Relaxed structures: Fm-3m NbN(100) on Fm-3m TiC(100)

1 cell of NbN(100) on 1 of TiC(100), with [01-1] along [011]; the film is strained by −1.8% and −1.8% in the plane and +0.9% along its normal. The learned potential PET-MAD placed the film on the substrate, for up to three pairs of terminations. DFT then relaxed up to 6 Å on each side of the interface, with the rest of the substrate held and the rest of the film rigid, and the same atoms of each slab alone.

The interface (6 C, 6 N, 6 Nb and 6 Ti atoms), relaxed in r2SCAN+rVV10:
24
Lattice="3.0589 0 0 0 3.0589 0 0 0 38.4" pbc="T T F"
C 3.058 0 7.027
Ti 1.528 1.53 7.128
Ti 3.058 0.002 9.217
C 1.528 1.529 9.201
Ti 1.528 1.532 11.362
C 3.059 3.058 11.354
Ti 3.058 0.001 13.511
C 1.529 1.53 13.529
C 3.058 0 15.693
Ti 1.529 1.53 15.657
Ti 3.058 0 17.795
C 1.529 1.53 17.876
N 3.058 0 19.974
Nb 1.529 1.529 20.073
Nb 3.058 3.058 22.158
N 1.528 1.528 22.453
N 3.058 3.057 24.514
Nb 1.528 1.528 24.707
N 1.531 1.525 26.848
Nb 0.001 3.055 26.848
N 0.003 3.055 29.02
Nb 1.531 1.526 29.227
Nb 0.008 3.051 31.158
N 1.539 1.523 31.451

The slab of Fm-3m TiC(100) alone (6 C and 6 Ti atoms), relaxed in r2SCAN+rVV10:
12
Lattice="3.0589 0 0 0 3.0589 0 0 0 24" pbc="T T F"
C 3.058 0 6.587
Ti 1.528 1.53 6.688
Ti 3.058 0.002 8.777
C 1.528 1.529 8.76
Ti 1.528 1.532 10.921
C 3.059 3.058 10.913
Ti 3.059 0 13.076
C 1.529 1.53 13.087
C 3.058 0 15.247
Ti 1.529 1.529 15.228
Ti 0 3.058 17.327
C 1.528 1.53 17.417

The strained slab of Fm-3m NbN(100) alone (6 N and 6 Nb atoms), relaxed in r2SCAN+rVV10:
12
Lattice="3.0589 0 0 0 3.0589 0 0 0 25.6" pbc="T T F"
N 3.039 0.04 6.93
Nb 1.509 1.57 7.29
Nb 3.04 0.035 9.238
N 1.511 1.564 9.445
N 3.041 0.033 11.514
Nb 1.51 1.564 11.82
N 1.533 1.517 13.922
Nb 0.003 3.047 13.922
N 0.005 3.048 16.094
Nb 1.534 1.518 16.301
Nb 0.01 3.043 18.232
N 1.541 1.515 18.525
